Relaxed surfaces of Pd2CuGa (I4/mmm)

Miller indices refer to the conventional cell with roughly a = 4.0 Å, c = 6.8 Å. A slab's termination, or an adsorbate's site, needn't be the most stable one. Unless it was free, the lattice is the bulk crystal's, which may come from another functional.

A (112) slab (4 Cu, 4 Ga and 8 Pd atoms), relaxed in RPBE:
16
Lattice="4.527 0 0 0 5.7823 0 0 0 20.9542" pbc="T T F"
Cu 0.219 0 7.03
Ga 0.196 2.891 7.086
Pd 2.486 1.45 7.258
Pd 2.486 4.332 7.258
Pd 0.374 1.438 9.311
Pd 0.374 4.345 9.311
Ga 2.661 0 9.435
Cu 2.64 2.891 9.451
Cu 0.874 0 11.504
Ga 0.854 2.891 11.519
Pd 3.141 1.454 11.644
Pd 3.141 4.329 11.644
Pd 1.028 1.441 13.696
Pd 1.028 4.342 13.696
Ga 3.319 0 13.868
Cu 3.296 2.891 13.924

A (112) slab with H added as an adsorbate (8 Cu, 8 Ga, 1 H and 16 Pd atoms), relaxed in RPBE with the first 16 atoms held:
33
Lattice="4.527 5.7823 0 -4.527 5.7823 0 0 0 20.9542" pbc="T T F"
Ga 0.196 2.891 5.836
Cu -4.308 5.782 5.78
Cu 0.219 5.782 5.78
Ga 0.196 8.673 5.836
Pd -2.041 4.332 6.008
Pd 2.486 4.332 6.008
Pd -2.041 7.233 6.008
Pd 2.486 7.233 6.008
Pd 0.374 1.438 8.061
Pd 0.374 4.345 8.061
Pd 0.374 7.22 8.061
Pd 0.374 10.127 8.061
Cu -1.887 2.891 8.201
Ga -1.866 5.782 8.185
Ga 2.661 5.782 8.185
Cu -1.887 8.673 8.201
Ga 0.847 2.891 10.275
Cu -3.663 5.804 10.262
Cu 0.864 5.76 10.262
Ga 0.838 8.673 10.257
Pd -1.396 4.328 10.405
Pd 3.135 4.328 10.398
Pd -1.392 7.237 10.398
Pd 3.131 7.237 10.405
Pd 0.949 7.229 12.421
Pd 0.949 10.118 12.421
Pd 0.953 1.444 12.505
Pd 0.953 4.339 12.505
Ga -1.288 5.787 12.631
Ga 3.239 5.777 12.631
Cu -1.317 2.891 12.695
Cu -1.321 8.673 12.768
H 1.539 2.891 13.494

A (112) slab with H added as an adsorbate (8 Cu, 8 Ga, 1 H and 16 Pd atoms), relaxed in RPBE with the first 16 atoms held:
33
Lattice="4.527 5.7823 0 -4.527 5.7823 0 0 0 20.9542" pbc="T T F"
Ga 0.196 2.891 5.836
Cu -4.308 5.782 5.78
Cu 0.219 5.782 5.78
Ga 0.196 8.673 5.836
Pd -2.041 4.332 6.008
Pd 2.486 4.332 6.008
Pd -2.041 7.233 6.008
Pd 2.486 7.233 6.008
Pd 0.374 1.438 8.061
Pd 0.374 4.345 8.061
Pd 0.374 7.22 8.061
Pd 0.374 10.127 8.061
Cu -1.887 2.891 8.201
Ga -1.866 5.782 8.185
Ga 2.661 5.782 8.185
Cu -1.887 8.673 8.201
Ga 0.839 2.89 10.273
Cu -3.671 5.802 10.265
Cu 0.856 5.761 10.265
Ga 0.837 8.673 10.26
Pd -1.407 4.325 10.393
Pd 3.124 4.331 10.398
Pd -1.403 7.233 10.398
Pd 3.12 7.239 10.393
Pd 1.031 7.225 12.426
Pd 1.031 10.118 12.427
Pd 1.035 1.446 12.505
Pd 1.034 4.332 12.505
Ga -1.211 5.786 12.623
Ga 3.315 5.775 12.623
Cu -1.224 2.889 12.745
Cu -1.218 8.672 12.688
H 0.416 2.888 13.488
